Relaxed surfaces of Au9Ag4 (Fm-3m)

Miller indices refer to the conventional cell with roughly a = 12.3 Å. A slab's termination, or an adsorbate's site, needn't be the most stable one. Unless it was free, the lattice is the bulk crystal's, which may come from another functional.

A (111) slab (16 Ag and 36 Au atoms), relaxed in r2SCAN:
52
Lattice="8.6853 0 0 -4.3427 7.5217 0 0 0 26.2135" pbc="T T F"
Au 1.418 0.819 7.23
Ag 4.343 0.818 7.19
Au 7.267 0.819 7.23
Au 0 3.344 7.166
Ag 2.88 3.352 7.19
Ag 5.806 3.352 7.19
Au -1.447 5.85 7.166
Au 1.447 5.85 7.166
Au 4.343 5.884 7.23
Ag 4.343 2.507 9.517
Ag 0 5.014 9.537
Au 2.853 0.002 9.571
Au 5.833 0.002 9.571
Au 1.428 2.469 9.571
Au 7.257 2.469 9.571
Au 2.918 5.05 9.571
Au 5.767 5.05 9.571
Au 0 1.647 11.894
Au 2.893 1.67 11.918
Au 5.793 1.67 11.918
Ag -1.44 4.183 11.908
Ag 1.44 4.183 11.908
Au 4.343 4.182 11.918
Au -2.917 6.698 11.894
Ag 0 6.677 11.908
Au 2.917 6.698 11.894
Ag 1.44 0.831 14.306
Au 4.343 0.833 14.296
Ag 7.246 0.831 14.306
Au 2.893 3.344 14.296
Au 5.793 3.344 14.296
Au 0 3.368 14.32
Au -1.426 5.838 14.32
Au 1.426 5.838 14.32
Ag 4.343 5.859 14.306
Au -1.428 2.545 16.643
Au 1.428 2.545 16.643
Au -2.853 5.012 16.643
Au 2.853 5.012 16.643
Au -1.424 7.486 16.643
Au 1.424 7.486 16.643
Ag 0 0 16.677
Ag 4.343 2.507 16.696
Au 0 1.671 19.048
Ag 2.88 1.663 19.023
Ag 5.806 1.663 19.023
Au -1.418 4.196 18.984
Au 1.418 4.196 18.984
Ag 4.343 4.197 19.023
Au -2.896 6.686 19.048
Au 0 6.652 18.984
Au 2.896 6.686 19.048

A (100) slab (16 Ag and 36 Au atoms), relaxed in r2SCAN with the first 17 atoms held:
52
Lattice="8.6853 0 0 0 8.6853 0 0 0 24.6658" pbc="T T F"
Au 0 0 11.284
Ag 2.902 0 11.289
Ag 5.783 0 11.289
Ag 0 2.902 11.289
Au 2.916 2.916 11.324
Au 5.769 2.916 11.324
Ag 0 5.783 11.289
Au 2.916 5.769 11.324
Au 5.769 5.769 11.324
Au 1.455 1.455 13.341
Au 4.343 1.49 13.341
Au 7.231 1.455 13.341
Au 1.49 4.343 13.341
Au 7.195 4.343 13.341
Au 1.455 7.231 13.341
Au 4.343 7.195 13.341
Au 7.231 7.231 13.341
Au 2.891 2.891 7.208
Au 5.795 2.891 7.208
Au 2.891 5.795 7.208
Au 5.795 5.795 7.208
Au 2.939 0 7.263
Au 5.746 0 7.263
Au 0 2.939 7.263
Au 0 5.746 7.263
Au 1.415 1.415 9.185
Au 7.27 1.415 9.185
Au 1.415 7.27 9.185
Au 7.27 7.27 9.185
Ag 4.343 1.47 9.266
Ag 1.47 4.343 9.266
Au 4.343 4.343 9.26
Ag 7.216 4.343 9.266
Ag 4.343 7.216 9.266
Au 0 0 15.356
Ag 2.93 0 15.43
Ag 5.756 0 15.43
Ag 0 2.93 15.43
Au 2.894 2.894 15.375
Au 5.791 2.894 15.375
Ag 0 5.756 15.43
Au 2.894 5.791 15.375
Au 5.791 5.791 15.375
Au 4.343 4.343 17.34
Au 1.439 1.439 17.417
Au 7.246 1.439 17.417
Au 1.439 7.246 17.417
Au 7.246 7.246 17.417
Ag 4.343 1.485 17.471
Ag 1.485 4.343 17.471
Ag 7.2 4.343 17.471
Ag 4.343 7.2 17.471

A (110) slab (24 Ag and 54 Au atoms), relaxed in r2SCAN:
78
Lattice="8.6853 0 0 0 12.2829 0 0 0 28.918" pbc="T T F"
Ag 4.343 10.211 7.43
Au 1.423 10.267 7.496
Au 7.262 10.267 7.496
Ag 0 8.086 8.605
Au 2.905 0.041 8.717
Au 5.78 0.041 8.717
Au 0 0.099 8.683
Au 2.891 8.175 8.765
Au 5.794 8.175 8.765
Ag 1.455 2.079 10.039
Ag 7.231 2.079 10.039
Au 1.452 6.158 10.047
Au 7.234 6.158 10.047
Au 4.343 2.066 10.063
Ag 1.431 10.23 10.261
Au 4.343 10.225 10.254
Ag 7.254 10.23 10.261
Au 2.914 4.136 11.323
Au 5.772 4.136 11.323
Ag 0 4.102 11.382
Au 2.879 0.026 11.633
Au 5.806 0.026 11.633
Au 2.923 8.099 11.599
Au 5.762 8.099 11.599
Ag 0 8.157 11.583
Au 0 0.042 11.654
Au 4.343 6.032 12.944
Au 1.427 2.094 13
Ag 4.343 2.127 12.973
Au 7.258 2.094 13
Au 1.466 6.057 12.974
Au 7.219 6.057 12.974
Au 1.424 10.246 13.068
Ag 4.343 10.229 13.062
Au 7.261 10.246 13.068
Au 2.837 0.073 14.459
Au 5.848 0.073 14.459
Au 0 4.087 14.459
Ag 2.904 4.071 14.459
Ag 5.782 4.071 14.459
Au 0 8.1 14.459
Ag 2.9 8.12 14.459
Ag 5.786 8.12 14.459
Au 1.427 2.094 15.918
Ag 4.343 2.127 15.945
Au 7.258 2.094 15.918
Au 1.466 6.057 15.944
Au 7.219 6.057 15.944
Au 1.424 10.246 15.85
Ag 4.343 10.229 15.856
Au 7.261 10.246 15.85
Au 4.343 6.032 15.974
Au 0 0.042 17.264
Au 2.879 0.026 17.285
Au 5.806 0.026 17.285
Au 2.923 8.099 17.319
Au 5.762 8.099 17.319
Ag 0 8.157 17.335
Ag 0 4.102 17.536
Au 2.914 4.136 17.595
Au 5.772 4.136 17.595
Ag 1.431 10.23 18.657
Au 4.343 10.225 18.664
Ag 7.254 10.23 18.657
Ag 1.455 2.079 18.879
Au 4.343 2.066 18.855
Ag 7.231 2.079 18.879
Au 1.452 6.158 18.871
Au 7.234 6.158 18.871
Au 2.905 0.041 20.201
Au 5.78 0.041 20.201
Au 0 0.099 20.235
Au 2.891 8.175 20.153
Au 5.794 8.175 20.153
Ag 0 8.086 20.313
Au 1.423 10.267 21.422
Au 7.262 10.267 21.422
Ag 4.343 10.211 21.488

A (331) slab (32 Ag and 72 Au atoms), relaxed in r2SCAN:
104
Lattice="8.6853 0 0 4.3427 18.9292 0 0 0 25.6715" pbc="T T F"
Au 5.818 0.073 7.419
Au 7.215 6.432 7.381
Au 10.138 6.423 7.376
Au 4.34 6.457 7.652
Ag 4.305 2.291 8.12
Ag 8.683 8.692 8.138
Au 7.262 2.295 8.197
Au 2.898 8.724 8.194
Au 5.781 8.73 8.182
Ag 7.216 14.963 8.184
Ag 10.152 14.973 8.18
Au 1.393 2.279 8.306
Au 4.363 14.991 8.286
Au 2.88 4.571 9.02
Au 5.797 4.571 9.028
Ag 8.668 4.628 8.989
Au 4.342 10.975 9.004
Ag 7.245 10.968 8.998
Ag 10.128 10.965 9.005
Ag 8.667 17.227 8.996
Au 11.595 17.24 9
Au 5.801 17.265 9.038
Au 5.8 13.212 9.895
Au 8.69 13.239 9.858
Au 11.572 13.217 9.88
Au 8.676 0.544 10.011
Au 2.889 0.569 9.961
Au 5.773 0.604 10.111
Au 7.187 6.976 10.105
Au 10.188 6.968 10.094
Au 4.322 2.968 10.946
Ag 8.684 9.353 10.928
Ag 1.437 2.987 11.014
Ag 7.25 2.987 10.982
Au 2.906 9.297 10.976
Au 5.771 9.3 10.964
Au 7.272 15.509 10.988
Au 10.105 15.504 10.999
Ag 4.334 15.566 11.019
Au 2.933 5.333 11.851
Au 5.757 5.316 11.851
Ag 8.684 5.301 11.893
Ag 4.34 11.661 11.854
Au 7.275 11.728 11.872
Au 10.102 11.726 11.876
Au 8.665 17.841 11.919
Ag 5.792 17.869 11.921
Ag 11.571 17.856 11.928
Au 2.894 1.294 12.825
Au 5.79 1.296 12.835
Au 4.346 7.65 12.803
Au 7.238 7.671 12.836
Au 10.134 7.673 12.846
Au 11.54 13.943 12.844
Au 5.831 13.953 12.827
Au 8.682 1.316 12.869
Ag 5.799 10.04 13.743
Au 1.409 3.633 13.821
Ag 4.344 3.665 13.778
Au 7.271 3.65 13.821
Ag 2.893 10.027 13.75
Au 8.706 10.054 13.752
Ag 4.345 16.235 13.818
Au 7.268 16.169 13.796
Au 10.095 16.167 13.799
Ag 2.906 5.979 14.658
Ag 5.778 5.98 14.69
Au 8.706 5.999 14.726
Ag 4.352 12.33 14.653
Au 7.265 12.392 14.673
Au 10.098 12.387 14.684
Ag 8.686 18.543 14.744
Au 5.78 18.599 14.695
Au 11.6 18.596 14.708
Au 2.84 1.998 15.578
Au 5.841 1.99 15.566
Au 7.255 8.362 15.561
Au 4.352 8.423 15.66
Au 10.139 8.398 15.71
Au 5.798 14.679 15.792
Au 8.681 14.657 15.814
Au 11.571 14.684 15.777
Au 7.231 4.395 16.643
Au 2.884 10.631 16.634
Ag 4.36 4.338 16.683
Au 1.463 4.396 16.652
Au 5.776 10.655 16.671
Ag 8.704 10.669 16.676
Au 4.344 16.92 16.668
Ag 7.243 16.931 16.667
Ag 10.126 16.928 16.673
Au 2.949 6.687 17.365
Au 4.322 12.905 17.386
Au 1.445 0.243 17.478
Au 7.247 0.236 17.489
Ag 4.345 0.275 17.533
Au 5.766 6.672 17.475
Ag 7.218 12.923 17.491
Ag 10.155 12.933 17.488
Ag 8.723 6.675 17.551
Au 8.688 2.509 18.02
Au 2.89 2.543 18.296
Au 5.813 2.534 18.291
Au 7.21 8.894 18.252
